Relaxed structures from a DFT study of an adlayer of OH on Rh(211)

They can include metastable forms and reference structures, such as a clean host or a free molecule. Learned potentials proposed many of the starting structures, and made any amorphous part.

A slab (HORh72), relaxed in rev-vdW-DF2 with the first 36 atoms held:
74
Lattice="10.4379 0 0 -2.0876 10.227 0 0 0 25" pbc="T T F"
Rh 9.394 0.852 6
Rh 7.307 2.557 6
Rh 5.219 4.261 6
Rh 3.131 5.966 6
Rh 1.044 7.67 6
Rh -1.044 9.375 6
Rh 3.479 0 6.778
Rh 1.392 1.704 6.778
Rh -0.696 3.409 6.778
Rh 7.654 5.114 6.778
Rh 5.567 6.818 6.778
Rh 3.479 8.523 6.778
Rh 5.915 0.852 7.556
Rh 3.827 2.557 7.556
Rh 1.74 4.261 7.556
Rh -0.348 5.966 7.556
Rh 8.002 7.67 7.556
Rh 5.915 9.375 7.556
Rh 0 0 8.334
Rh 8.35 1.704 8.334
Rh 6.263 3.409 8.334
Rh 4.175 5.114 8.334
Rh 2.088 6.818 8.334
Rh 0 8.523 8.334
Rh 2.436 0.852 9.112
Rh 0.348 2.557 9.112
Rh 8.698 4.261 9.112
Rh 6.611 5.966 9.112
Rh 4.523 7.67 9.112
Rh 2.436 9.375 9.112
Rh 6.959 0 9.89
Rh 4.871 1.704 9.89
Rh 2.783 3.409 9.89
Rh 0.696 5.114 9.89
Rh -1.392 6.818 9.89
Rh 6.959 8.523 9.89
Rh 9.382 0.838 10.656
Rh 7.294 2.542 10.656
Rh 5.211 4.243 10.655
Rh 3.122 5.954 10.652
Rh 1.028 7.659 10.655
Rh -1.056 9.359 10.656
Rh 1.372 1.68 11.396
Rh 9.722 3.385 11.396
Rh 7.641 5.089 11.397
Rh 5.549 6.792 11.399
Rh 3.457 8.5 11.399
Rh 1.371 10.208 11.397
Rh 5.907 0.857 12.179
Rh 3.81 2.57 12.201
Rh 1.739 4.261 12.169
Rh -0.331 5.951 12.201
Rh 8.008 7.663 12.179
Rh 5.913 9.373 12.179
Rh 8.347 1.702 13.042
Rh 6.266 3.41 13.039
Rh 4.178 5.112 13.028
Rh 2.086 6.821 13.028
Rh 0.001 8.526 13.039
Rh 8.348 10.223 13.041
Rh 2.425 0.848 13.695
Rh 0.322 2.526 13.684
Rh 8.696 4.25 13.695
Rh 6.604 5.958 13.693
Rh 4.519 7.665 13.695
Rh 2.429 9.367 13.693
Rh 4.835 1.663 14.414
Rh 9.012 6.774 14.414
Rh 6.929 8.475 14.414
Rh 4.831 10.188 14.414
Rh 2.778 3.377 14.459
Rh 0.666 5.102 14.459
O 1.942 4.509 15.98
H 2.541 5.243 16.219

A slab (HORh72), relaxed in rev-vdW-DF2 with the first 36 atoms held:
74
Lattice="10.4379 0 0 -2.0876 10.227 0 0 0 25" pbc="T T F"
Rh 9.394 0.852 6
Rh 7.307 2.557 6
Rh 5.219 4.261 6
Rh 3.131 5.966 6
Rh 1.044 7.67 6
Rh -1.044 9.375 6
Rh 3.479 0 6.778
Rh 1.392 1.704 6.778
Rh -0.696 3.409 6.778
Rh 7.654 5.114 6.778
Rh 5.567 6.818 6.778
Rh 3.479 8.523 6.778
Rh 5.915 0.852 7.556
Rh 3.827 2.557 7.556
Rh 1.74 4.261 7.556
Rh -0.348 5.966 7.556
Rh 8.002 7.67 7.556
Rh 5.915 9.375 7.556
Rh 0 0 8.334
Rh 8.35 1.704 8.334
Rh 6.263 3.409 8.334
Rh 4.175 5.114 8.334
Rh 2.088 6.818 8.334
Rh 0 8.523 8.334
Rh 2.436 0.852 9.112
Rh 0.348 2.557 9.112
Rh 8.698 4.261 9.112
Rh 6.611 5.966 9.112
Rh 4.523 7.67 9.112
Rh 2.436 9.375 9.112
Rh 6.959 0 9.89
Rh 4.871 1.704 9.89
Rh 2.783 3.409 9.89
Rh 0.696 5.114 9.89
Rh -1.392 6.818 9.89
Rh 6.959 8.523 9.89
Rh 9.382 0.836 10.656
Rh 7.295 2.542 10.656
Rh 5.206 4.246 10.656
Rh 3.123 5.947 10.657
Rh 1.035 7.66 10.652
Rh -1.06 9.363 10.657
Rh 1.371 1.687 11.396
Rh 9.722 3.385 11.394
Rh 7.635 5.089 11.394
Rh 5.554 6.794 11.396
Rh 3.463 8.498 11.398
Rh 1.371 10.206 11.398
Rh 5.914 0.852 12.179
Rh 3.818 2.563 12.18
Rh 1.72 4.276 12.207
Rh -0.348 5.966 12.173
Rh 8.021 7.654 12.207
Rh 5.923 9.367 12.18
Rh 0.002 0.004 13.041
Rh 8.349 1.7 13.042
Rh 6.259 3.406 13.042
Rh 4.178 5.117 13.041
Rh 2.091 6.819 13.026
Rh 0.001 8.526 13.026
Rh 2.431 0.845 13.694
Rh 0.338 2.547 13.693
Rh 8.672 4.229 13.681
Rh 6.604 5.954 13.693
Rh 4.517 7.664 13.694
Rh 2.433 9.372 13.696
Rh 4.831 1.666 14.414
Rh 2.747 3.37 14.415
Rh 6.927 8.479 14.415
Rh 4.842 10.18 14.414
Rh 0.675 5.074 14.462
Rh 9.012 6.79 14.462
O -0.267 6.065 16.028
H -0.78 5.437 16.573

A slab (HORh72), relaxed in rev-vdW-DF2 with the first 36 atoms held:
74
Lattice="10.4379 0 0 -2.0876 10.227 0 0 0 25" pbc="T T F"
Rh 9.394 0.852 6
Rh 7.307 2.557 6
Rh 5.219 4.261 6
Rh 3.131 5.966 6
Rh 1.044 7.67 6
Rh -1.044 9.375 6
Rh 3.479 0 6.778
Rh 1.392 1.704 6.778
Rh -0.696 3.409 6.778
Rh 7.654 5.114 6.778
Rh 5.567 6.818 6.778
Rh 3.479 8.523 6.778
Rh 5.915 0.852 7.556
Rh 3.827 2.557 7.556
Rh 1.74 4.261 7.556
Rh -0.348 5.966 7.556
Rh 8.002 7.67 7.556
Rh 5.915 9.375 7.556
Rh 0 0 8.334
Rh 8.35 1.704 8.334
Rh 6.263 3.409 8.334
Rh 4.175 5.114 8.334
Rh 2.088 6.818 8.334
Rh 0 8.523 8.334
Rh 2.436 0.852 9.112
Rh 0.348 2.557 9.112
Rh 8.698 4.261 9.112
Rh 6.611 5.966 9.112
Rh 4.523 7.67 9.112
Rh 2.436 9.375 9.112
Rh 6.959 0 9.89
Rh 4.871 1.704 9.89
Rh 2.783 3.409 9.89
Rh 0.696 5.114 9.89
Rh -1.392 6.818 9.89
Rh 6.959 8.523 9.89
Rh 7.296 2.547 10.646
Rh 1.036 7.658 10.646
Rh 9.383 0.829 10.674
Rh 5.205 4.245 10.657
Rh 3.12 5.949 10.655
Rh -1.065 9.36 10.673
Rh 1.366 1.673 11.406
Rh 9.723 3.384 11.392
Rh 7.634 5.091 11.398
Rh 5.545 6.791 11.396
Rh 3.461 8.499 11.397
Rh 1.371 10.204 11.392
Rh 5.915 0.852 12.172
Rh 3.826 2.557 12.176
Rh 1.743 4.262 12.173
Rh -0.349 5.965 12.173
Rh 8.002 7.658 12.175
Rh 5.905 9.371 12.176
Rh 8.346 1.713 13.033
Rh 6.265 3.396 13.03
Rh 4.179 5.117 13.033
Rh 2.077 6.815 13.03
Rh 0.011 8.517 13.021
Rh 0.03 0.032 13.121
Rh 2.464 0.858 13.7
Rh 0.349 2.589 13.695
Rh 8.684 4.252 13.693
Rh 6.608 5.959 13.699
Rh 4.512 7.663 13.698
Rh 2.426 9.357 13.692
Rh 4.847 1.663 14.413
Rh 2.759 3.381 14.415
Rh 0.663 5.081 14.412
Rh 9.026 6.755 14.411
Rh 6.878 8.435 14.436
Rh 4.813 10.188 14.407
O 8.148 9.884 15.188
H 9.706 0.406 15.536

A slab (H4O4Rh72), relaxed in rev-vdW-DF2 with the first 36 atoms held:
80
Lattice="10.4379 0 0 -2.0876 10.227 0 0 0 25" pbc="T T F"
Rh 9.394 0.852 6
Rh 7.307 2.557 6
Rh 5.219 4.261 6
Rh 3.131 5.966 6
Rh 1.044 7.67 6
Rh -1.044 9.375 6
Rh 3.479 0 6.778
Rh 1.392 1.704 6.778
Rh -0.696 3.409 6.778
Rh 7.654 5.114 6.778
Rh 5.567 6.818 6.778
Rh 3.479 8.523 6.778
Rh 5.915 0.852 7.556
Rh 3.827 2.557 7.556
Rh 1.74 4.261 7.556
Rh -0.348 5.966 7.556
Rh 8.002 7.67 7.556
Rh 5.915 9.375 7.556
Rh 0 0 8.334
Rh 8.35 1.704 8.334
Rh 6.263 3.409 8.334
Rh 4.175 5.114 8.334
Rh 2.088 6.818 8.334
Rh 0 8.523 8.334
Rh 2.436 0.852 9.112
Rh 0.348 2.557 9.112
Rh 8.698 4.261 9.112
Rh 6.611 5.966 9.112
Rh 4.523 7.67 9.112
Rh 2.436 9.375 9.112
Rh 6.959 0 9.89
Rh 4.871 1.704 9.89
Rh 2.783 3.409 9.89
Rh 0.696 5.114 9.89
Rh -1.392 6.818 9.89
Rh 6.959 8.523 9.89
Rh 9.382 0.834 10.648
Rh 7.29 2.543 10.647
Rh 5.203 4.242 10.646
Rh 3.12 5.948 10.649
Rh 1.028 7.656 10.647
Rh -1.06 9.356 10.646
Rh 1.376 1.688 11.401
Rh 9.723 3.386 11.407
Rh 7.637 5.093 11.404
Rh 5.551 6.802 11.401
Rh 3.46 8.5 11.407
Rh 1.374 10.206 11.404
Rh 5.928 0.845 12.198
Rh 3.833 2.564 12.213
Rh 1.731 4.272 12.212
Rh -0.335 5.959 12.199
Rh 8.008 7.677 12.213
Rh 5.906 9.385 12.212
Rh 0.013 0.005 13.019
Rh 8.354 1.712 13.022
Rh 6.261 3.414 13.022
Rh 4.189 5.119 13.018
Rh 2.092 6.825 13.022
Rh -0.001 8.528 13.022
Rh 2.428 0.857 13.688
Rh 0.326 2.539 13.693
Rh 8.688 4.233 13.687
Rh 6.603 5.97 13.688
Rh 4.501 7.652 13.693
Rh 2.426 9.347 13.687
Rh 4.817 1.702 14.448
Rh 8.991 6.815 14.448
Rh 6.954 0.035 14.538
Rh 2.816 3.359 14.461
Rh 0.691 5.147 14.538
Rh 6.991 8.471 14.461
H 9.128 0.262 15.945
O 2.223 4.647 15.916
H 2.87 5.383 15.935
O 6.394 9.754 15.919
O 5.894 1.058 16.048
O -0.371 6.168 16.048
H 6.458 1.759 16.432
H 0.192 6.868 16.433

A slab (H4O4Rh72), relaxed in rev-vdW-DF2 with the first 36 atoms held:
80
Lattice="10.4379 0 0 -2.0876 10.227 0 0 0 25" pbc="T T F"
Rh 9.394 0.852 6
Rh 7.307 2.557 6
Rh 5.219 4.261 6
Rh 3.131 5.966 6
Rh 1.044 7.67 6
Rh -1.044 9.375 6
Rh 3.479 0 6.778
Rh 1.392 1.704 6.778
Rh -0.696 3.409 6.778
Rh 7.654 5.114 6.778
Rh 5.567 6.818 6.778
Rh 3.479 8.523 6.778
Rh 5.915 0.852 7.556
Rh 3.827 2.557 7.556
Rh 1.74 4.261 7.556
Rh -0.348 5.966 7.556
Rh 8.002 7.67 7.556
Rh 5.915 9.375 7.556
Rh 0 0 8.334
Rh 8.35 1.704 8.334
Rh 6.263 3.409 8.334
Rh 4.175 5.114 8.334
Rh 2.088 6.818 8.334
Rh 0 8.523 8.334
Rh 2.436 0.852 9.112
Rh 0.348 2.557 9.112
Rh 8.698 4.261 9.112
Rh 6.611 5.966 9.112
Rh 4.523 7.67 9.112
Rh 2.436 9.375 9.112
Rh 6.959 0 9.89
Rh 4.871 1.704 9.89
Rh 2.783 3.409 9.89
Rh 0.696 5.114 9.89
Rh -1.392 6.818 9.89
Rh 6.959 8.523 9.89
Rh 7.296 2.536 10.641
Rh 3.113 5.952 10.641
Rh -1.056 9.36 10.646
Rh 9.381 0.834 10.652
Rh 5.204 4.244 10.65
Rh 1.028 7.653 10.653
Rh 1.38 1.685 11.403
Rh 9.728 3.385 11.405
Rh 7.639 5.092 11.402
Rh 5.549 6.799 11.402
Rh 3.458 8.504 11.405
Rh 1.375 10.212 11.403
Rh 5.905 0.865 12.187
Rh 1.754 4.254 12.188
Rh -0.344 5.972 12.223
Rh 8.005 7.674 12.175
Rh 5.92 9.38 12.223
Rh 3.832 2.562 12.261
Rh 0.003 0.008 13.031
Rh 8.346 1.706 13.022
Rh 6.282 3.414 13
Rh 4.176 5.133 13.001
Rh 2.089 6.814 13.022
Rh 0.007 8.527 13.031
Rh 2.415 0.827 13.693
Rh 0.345 2.53 13.681
Rh 8.687 4.262 13.69
Rh 6.594 5.945 13.689
Rh 4.526 7.66 13.69
Rh 2.41 9.367 13.681
Rh 0.644 5.098 14.448
Rh 4.866 10.175 14.448
Rh 4.921 1.683 14.536
Rh 2.752 3.454 14.537
Rh -1.377 6.787 14.47
Rh 6.926 8.531 14.47
H 5.025 4.025 15.445
O 4.431 3.297 15.747
O 8.227 7.946 15.967
O 6.016 0.772 16.07
O 1.645 4.352 16.069
H -1.608 8.684 16.188
H 6.544 1.456 16.528
H 2.21 5.009 16.521

A slab (H4O4Rh72), relaxed in rev-vdW-DF2 with the first 36 atoms held:
80
Lattice="10.4379 0 0 -2.0876 10.227 0 0 0 25" pbc="T T F"
Rh 9.394 0.852 6
Rh 7.307 2.557 6
Rh 5.219 4.261 6
Rh 3.131 5.966 6
Rh 1.044 7.67 6
Rh -1.044 9.375 6
Rh 3.479 0 6.778
Rh 1.392 1.704 6.778
Rh -0.696 3.409 6.778
Rh 7.654 5.114 6.778
Rh 5.567 6.818 6.778
Rh 3.479 8.523 6.778
Rh 5.915 0.852 7.556
Rh 3.827 2.557 7.556
Rh 1.74 4.261 7.556
Rh -0.348 5.966 7.556
Rh 8.002 7.67 7.556
Rh 5.915 9.375 7.556
Rh 0 0 8.334
Rh 8.35 1.704 8.334
Rh 6.263 3.409 8.334
Rh 4.175 5.114 8.334
Rh 2.088 6.818 8.334
Rh 0 8.523 8.334
Rh 2.436 0.852 9.112
Rh 0.348 2.557 9.112
Rh 8.698 4.261 9.112
Rh 6.611 5.966 9.112
Rh 4.523 7.67 9.112
Rh 2.436 9.375 9.112
Rh 6.959 0 9.89
Rh 4.871 1.704 9.89
Rh 2.783 3.409 9.89
Rh 0.696 5.114 9.89
Rh -1.392 6.818 9.89
Rh 6.959 8.523 9.89
Rh 9.382 0.834 10.649
Rh 7.29 2.543 10.646
Rh 3.121 5.948 10.649
Rh -1.06 9.354 10.643
Rh 5.202 4.242 10.65
Rh 1.029 7.656 10.65
Rh 1.375 1.687 11.401
Rh 9.724 3.386 11.406
Rh 7.639 5.093 11.403
Rh 5.553 6.803 11.401
Rh 3.462 8.502 11.405
Rh 1.376 10.207 11.403
Rh 5.924 0.85 12.199
Rh 3.828 2.566 12.221
Rh 1.733 4.271 12.211
Rh -0.332 5.957 12.207
Rh 8.01 7.675 12.213
Rh 5.907 9.388 12.214
Rh 0.013 0.003 13.015
Rh 8.352 1.712 13.019
Rh 6.264 3.416 13.025
Rh 4.19 5.121 13.022
Rh 2.095 6.824 13.022
Rh 0.001 8.53 13.022
Rh 2.429 0.846 13.686
Rh 0.325 2.535 13.692
Rh 8.684 4.234 13.689
Rh 6.607 5.972 13.689
Rh 4.503 7.653 13.692
Rh 2.43 9.348 13.686
Rh 6.952 0.032 14.535
Rh 4.813 1.705 14.452
Rh 2.798 3.353 14.459
Rh 0.696 5.12 14.535
Rh 8.997 6.825 14.453
Rh 6.993 8.472 14.464
H 9.165 0.32 15.843
O 6.433 9.809 15.89
O 2.03 4.41 16.026
O -0.306 6.228 16.034
O 5.875 1.027 16.053
H 0.299 6.935 16.336
H 6.438 1.72 16.452
H 1.512 3.856 16.641

A slab (H4O4Rh72), relaxed in rev-vdW-DF2 with the first 36 atoms held:
80
Lattice="10.4379 0 0 -2.0876 10.227 0 0 0 25" pbc="T T F"
Rh 9.394 0.852 6
Rh 7.307 2.557 6
Rh 5.219 4.261 6
Rh 3.131 5.966 6
Rh 1.044 7.67 6
Rh -1.044 9.375 6
Rh 3.479 0 6.778
Rh 1.392 1.704 6.778
Rh -0.696 3.409 6.778
Rh 7.654 5.114 6.778
Rh 5.567 6.818 6.778
Rh 3.479 8.523 6.778
Rh 5.915 0.852 7.556
Rh 3.827 2.557 7.556
Rh 1.74 4.261 7.556
Rh -0.348 5.966 7.556
Rh 8.002 7.67 7.556
Rh 5.915 9.375 7.556
Rh 0 0 8.334
Rh 8.35 1.704 8.334
Rh 6.263 3.409 8.334
Rh 4.175 5.114 8.334
Rh 2.088 6.818 8.334
Rh 0 8.523 8.334
Rh 2.436 0.852 9.112
Rh 0.348 2.557 9.112
Rh 8.698 4.261 9.112
Rh 6.611 5.966 9.112
Rh 4.523 7.67 9.112
Rh 2.436 9.375 9.112
Rh 6.959 0 9.89
Rh 4.871 1.704 9.89
Rh 2.783 3.409 9.89
Rh 0.696 5.114 9.89
Rh -1.392 6.818 9.89
Rh 6.959 8.523 9.89
Rh 9.382 0.837 10.641
Rh 7.291 2.541 10.65
Rh 5.204 4.242 10.643
Rh 3.118 5.95 10.649
Rh 1.028 7.652 10.643
Rh -1.056 9.356 10.65
Rh 1.376 1.679 11.406
Rh 9.72 3.388 11.406
Rh 7.638 5.098 11.399
Rh 5.547 6.797 11.404
Rh 3.463 8.5 11.405
Rh 1.38 10.208 11.399
Rh 5.931 0.844 12.212
Rh 3.832 2.561 12.213
Rh 1.741 4.263 12.173
Rh -0.344 5.97 12.212
Rh 7.991 7.685 12.212
Rh 5.915 9.375 12.213
Rh 0.001 0.004 13.011
Rh 8.355 1.706 13.011
Rh 6.269 3.42 13.012
Rh 4.18 5.112 13.026
Rh 2.084 6.822 13.027
Rh 0.009 8.531 13.012
Rh 2.44 0.855 13.694
Rh 0.326 2.529 13.686
Rh 8.7 4.266 13.693
Rh 6.59 5.936 13.686
Rh 4.507 7.649 13.674
Rh 2.409 9.349 13.687
Rh 6.974 0.007 14.531
Rh 4.822 1.72 14.46
Rh 2.785 3.378 14.465
Rh 0.665 5.11 14.466
Rh -1.367 6.772 14.459
Rh 6.962 8.536 14.533
H 6.893 2.264 15.749
H -1.244 8.908 15.747
O 6.297 1.491 15.857
O 8.554 8.171 15.856
O 1.974 4.549 15.964
O 5.723 9.141 16.067
H 2.578 5.288 16.178
H 6.184 9.706 16.72

A slab (H6O6Rh72), relaxed in rev-vdW-DF2 with the first 36 atoms held:
84
Lattice="10.4379 0 0 -2.0876 10.227 0 0 0 25" pbc="T T F"
Rh 9.394 0.852 6
Rh 7.307 2.557 6
Rh 5.219 4.261 6
Rh 3.131 5.966 6
Rh 1.044 7.67 6
Rh -1.044 9.375 6
Rh 3.479 0 6.778
Rh 1.392 1.704 6.778
Rh -0.696 3.409 6.778
Rh 7.654 5.114 6.778
Rh 5.567 6.818 6.778
Rh 3.479 8.523 6.778
Rh 5.915 0.852 7.556
Rh 3.827 2.557 7.556
Rh 1.74 4.261 7.556
Rh -0.348 5.966 7.556
Rh 8.002 7.67 7.556
Rh 5.915 9.375 7.556
Rh 0 0 8.334
Rh 8.35 1.704 8.334
Rh 6.263 3.409 8.334
Rh 4.175 5.114 8.334
Rh 2.088 6.818 8.334
Rh 0 8.523 8.334
Rh 2.436 0.852 9.112
Rh 0.348 2.557 9.112
Rh 8.698 4.261 9.112
Rh 6.611 5.966 9.112
Rh 4.523 7.67 9.112
Rh 2.436 9.375 9.112
Rh 6.959 0 9.89
Rh 4.871 1.704 9.89
Rh 2.783 3.409 9.89
Rh 0.696 5.114 9.89
Rh -1.392 6.818 9.89
Rh 6.959 8.523 9.89
Rh 9.379 0.833 10.628
Rh 5.204 4.242 10.628
Rh 1.028 7.651 10.628
Rh 7.291 2.537 10.651
Rh 3.115 5.946 10.651
Rh -1.06 9.355 10.651
Rh 1.379 1.687 11.403
Rh 9.727 3.393 11.403
Rh 7.642 5.096 11.403
Rh 5.552 6.802 11.403
Rh 3.467 8.505 11.403
Rh 1.377 10.211 11.403
Rh 3.83 2.561 12.196
Rh -0.345 5.97 12.196
Rh 5.918 9.378 12.196
Rh 5.922 0.861 12.253
Rh 1.747 4.27 12.253
Rh 8.01 7.679 12.253
Rh -0.004 0.016 12.995
Rh 8.367 1.704 12.995
Rh 6.259 3.425 12.995
Rh 4.191 5.113 12.994
Rh 2.084 6.834 12.994
Rh 0.016 8.523 12.995
Rh 2.429 0.844 13.667
Rh 0.324 2.527 13.683
Rh 8.691 4.253 13.667
Rh 6.586 5.936 13.682
Rh 4.516 7.661 13.667
Rh 2.411 9.345 13.683
Rh 4.853 1.722 14.527
Rh 2.804 3.395 14.527
Rh 0.678 5.131 14.527
Rh -1.372 6.804 14.527
Rh 6.941 8.54 14.527
Rh 4.892 10.213 14.527
H 7.115 2.322 15.444
H 2.94 5.731 15.442
H -1.236 9.14 15.445
O 6.522 1.596 15.751
O 2.347 5.005 15.75
O 8.609 8.414 15.752
O 3.637 2.324 16.084
O -0.538 5.733 16.084
O 5.724 9.142 16.084
H 4.121 2.917 16.695
H -0.055 6.326 16.695
H 6.208 9.734 16.696

A slab (H6O6Rh72), relaxed in rev-vdW-DF2 with the first 36 atoms held:
84
Lattice="10.4379 0 0 -2.0876 10.227 0 0 0 25" pbc="T T F"
Rh 9.394 0.852 6
Rh 7.307 2.557 6
Rh 5.219 4.261 6
Rh 3.131 5.966 6
Rh 1.044 7.67 6
Rh -1.044 9.375 6
Rh 3.479 0 6.778
Rh 1.392 1.704 6.778
Rh -0.696 3.409 6.778
Rh 7.654 5.114 6.778
Rh 5.567 6.818 6.778
Rh 3.479 8.523 6.778
Rh 5.915 0.852 7.556
Rh 3.827 2.557 7.556
Rh 1.74 4.261 7.556
Rh -0.348 5.966 7.556
Rh 8.002 7.67 7.556
Rh 5.915 9.375 7.556
Rh 0 0 8.334
Rh 8.35 1.704 8.334
Rh 6.263 3.409 8.334
Rh 4.175 5.114 8.334
Rh 2.088 6.818 8.334
Rh 0 8.523 8.334
Rh 2.436 0.852 9.112
Rh 0.348 2.557 9.112
Rh 8.698 4.261 9.112
Rh 6.611 5.966 9.112
Rh 4.523 7.67 9.112
Rh 2.436 9.375 9.112
Rh 6.959 0 9.89
Rh 4.871 1.704 9.89
Rh 2.783 3.409 9.89
Rh 0.696 5.114 9.89
Rh -1.392 6.818 9.89
Rh 6.959 8.523 9.89
Rh 9.378 0.833 10.649
Rh 7.29 2.539 10.631
Rh 3.117 5.946 10.632
Rh 1.028 7.651 10.649
Rh -1.059 9.357 10.628
Rh 5.202 4.24 10.655
Rh 1.378 1.688 11.406
Rh 9.73 3.393 11.401
Rh 7.64 5.099 11.4
Rh 5.555 6.801 11.401
Rh 3.466 8.508 11.401
Rh 1.378 10.21 11.406
Rh 5.916 0.859 12.201
Rh 1.747 4.264 12.201
Rh 8.006 7.675 12.195
Rh 3.833 2.564 12.268
Rh -0.34 5.977 12.25
Rh 5.924 9.385 12.251
Rh 0.016 0 12.994
Rh 8.353 1.725 12.993
Rh 6.275 3.41 13.002
Rh 4.174 5.125 13.001
Rh 2.107 6.825 12.993
Rh -0.004 8.538 12.994
Rh 2.41 0.821 13.689
Rh 0.336 2.548 13.669
Rh 8.671 4.234 13.679
Rh 6.605 5.958 13.665
Rh 4.502 7.638 13.679
Rh 2.43 9.361 13.669
Rh 6.956 0.011 14.517
Rh 4.912 1.67 14.534
Rh 2.741 3.442 14.534
Rh 0.706 5.114 14.517
Rh 9.026 6.832 14.527
Rh 6.978 8.505 14.528
H 9.22 0.623 15.412
H 0.855 7.454 15.409
O 0.269 6.732 15.74
O 6.541 10.13 15.741
O 4.32 3.161 15.837
O 5.776 0.63 16.105
O 1.548 4.08 16.105
O 7.812 7.436 16.085
H 3.965 2.724 16.639
H 6.324 1.227 16.655
H 2.024 4.736 16.656
H 8.3 8.033 16.689

A slab (H6O6Rh72), relaxed in rev-vdW-DF2 with the first 36 atoms held:
84
Lattice="10.4379 0 0 -2.0876 10.227 0 0 0 25" pbc="T T F"
Rh 9.394 0.852 6
Rh 7.307 2.557 6
Rh 5.219 4.261 6
Rh 3.131 5.966 6
Rh 1.044 7.67 6
Rh -1.044 9.375 6
Rh 3.479 0 6.778
Rh 1.392 1.704 6.778
Rh -0.696 3.409 6.778
Rh 7.654 5.114 6.778
Rh 5.567 6.818 6.778
Rh 3.479 8.523 6.778
Rh 5.915 0.852 7.556
Rh 3.827 2.557 7.556
Rh 1.74 4.261 7.556
Rh -0.348 5.966 7.556
Rh 8.002 7.67 7.556
Rh 5.915 9.375 7.556
Rh 0 0 8.334
Rh 8.35 1.704 8.334
Rh 6.263 3.409 8.334
Rh 4.175 5.114 8.334
Rh 2.088 6.818 8.334
Rh 0 8.523 8.334
Rh 2.436 0.852 9.112
Rh 0.348 2.557 9.112
Rh 8.698 4.261 9.112
Rh 6.611 5.966 9.112
Rh 4.523 7.67 9.112
Rh 2.436 9.375 9.112
Rh 6.959 0 9.89
Rh 4.871 1.704 9.89
Rh 2.783 3.409 9.89
Rh 0.696 5.114 9.89
Rh -1.392 6.818 9.89
Rh 6.959 8.523 9.89
Rh 9.379 0.833 10.647
Rh 7.29 2.539 10.632
Rh 3.116 5.947 10.635
Rh -1.057 9.355 10.632
Rh 5.202 4.241 10.653
Rh 1.027 7.65 10.653
Rh 1.379 1.689 11.404
Rh 9.729 3.393 11.404
Rh 7.641 5.098 11.403
Rh 5.556 6.802 11.398
Rh 3.466 8.509 11.398
Rh 1.379 10.211 11.403
Rh 5.915 0.859 12.2
Rh 1.744 4.266 12.207
Rh 8.009 7.672 12.2
Rh 5.925 9.387 12.248
Rh 3.835 2.566 12.265
Rh -0.34 5.975 12.265
Rh 0.019 0.006 12.992
Rh 8.353 1.724 12.992
Rh 6.274 3.409 13
Rh 4.181 5.13 13
Rh 2.102 6.827 13
Rh -0.002 8.534 13
Rh 2.413 0.82 13.685
Rh 0.337 2.544 13.672
Rh 8.671 4.233 13.685
Rh 6.599 5.957 13.665
Rh 4.498 7.64 13.675
Rh 2.429 9.362 13.665
Rh 6.952 0.004 14.515
Rh 4.912 1.665 14.531
Rh 2.76 3.437 14.523
Rh 0.728 5.096 14.522
Rh 8.999 6.85 14.531
Rh 6.964 8.517 14.515
H 9.22 0.638 15.381
O 6.548 10.15 15.731
O 4.339 3.162 15.836
O 0.143 6.588 15.836
O 5.77 0.621 16.106
O 1.62 4.115 16.129
O 7.805 7.482 16.106
H 3.976 2.723 16.633
H 2.164 4.781 16.597
H -0.214 6.145 16.633
H 6.319 1.219 16.654
H 8.28 8.139 16.655

A slab (H8O8Rh72), relaxed in rev-vdW-DF2 with the first 36 atoms held:
88
Lattice="10.4379 0 0 -2.0876 10.227 0 0 0 25" pbc="T T F"
Rh 9.394 0.852 6
Rh 7.307 2.557 6
Rh 5.219 4.261 6
Rh 3.131 5.966 6
Rh 1.044 7.67 6
Rh -1.044 9.375 6
Rh 3.479 0 6.778
Rh 1.392 1.704 6.778
Rh -0.696 3.409 6.778
Rh 7.654 5.114 6.778
Rh 5.567 6.818 6.778
Rh 3.479 8.523 6.778
Rh 5.915 0.852 7.556
Rh 3.827 2.557 7.556
Rh 1.74 4.261 7.556
Rh -0.348 5.966 7.556
Rh 8.002 7.67 7.556
Rh 5.915 9.375 7.556
Rh 0 0 8.334
Rh 8.35 1.704 8.334
Rh 6.263 3.409 8.334
Rh 4.175 5.114 8.334
Rh 2.088 6.818 8.334
Rh 0 8.523 8.334
Rh 2.436 0.852 9.112
Rh 0.348 2.557 9.112
Rh 8.698 4.261 9.112
Rh 6.611 5.966 9.112
Rh 4.523 7.67 9.112
Rh 2.436 9.375 9.112
Rh 6.959 0 9.89
Rh 4.871 1.704 9.89
Rh 2.783 3.409 9.89
Rh 0.696 5.114 9.89
Rh -1.392 6.818 9.89
Rh 6.959 8.523 9.89
Rh 9.388 0.837 10.622
Rh 7.293 2.545 10.64
Rh 5.21 4.25 10.627
Rh 3.123 5.95 10.64
Rh 1.03 7.661 10.622
Rh -1.052 9.364 10.652
Rh 9.732 3.4 11.397
Rh 7.654 5.093 11.438
Rh 5.546 6.813 11.438
Rh 3.472 8.512 11.397
Rh 1.368 1.7 11.461
Rh 1.392 10.203 11.461
Rh 3.833 2.563 12.205
Rh -0.356 5.965 12.196
Rh 5.916 9.367 12.196
Rh 5.912 0.852 12.252
Rh 1.741 4.259 12.251
Rh 8.015 7.686 12.264
Rh 8.353 1.682 12.92
Rh 2.066 6.816 12.92
Rh 0.003 0.005 12.999
Rh 6.257 3.424 12.986
Rh 4.191 5.111 12.986
Rh 0.005 8.528 12.999
Rh 2.446 0.865 13.694
Rh 8.682 4.228 13.708
Rh 6.587 5.936 13.681
Rh 4.493 7.647 13.709
Rh 0.285 2.515 13.765
Rh 2.407 9.305 13.765
Rh 7.056 0.069 14.499
Rh 4.895 1.768 14.54
Rh 2.84 3.446 14.54
Rh 0.745 5.223 14.499
Rh -1.367 6.815 14.538
Rh 6.951 8.547 14.538
O 9.291 3.039 15.334
O 3.206 8.005 15.334
H -1.233 9.143 15.454
H 7.239 2.321 15.562
H 2.913 5.853 15.563
O 6.571 1.621 15.757
O 2.361 5.059 15.758
O 8.613 8.417 15.766
H 9.644 3.668 16.003
H 3.751 8.477 16.003
O 3.686 2.385 16.096
O -0.487 5.748 16.095
O 5.73 9.195 16.095
H 4.176 2.984 16.696
H -0.019 6.345 16.713
H 6.221 9.774 16.712
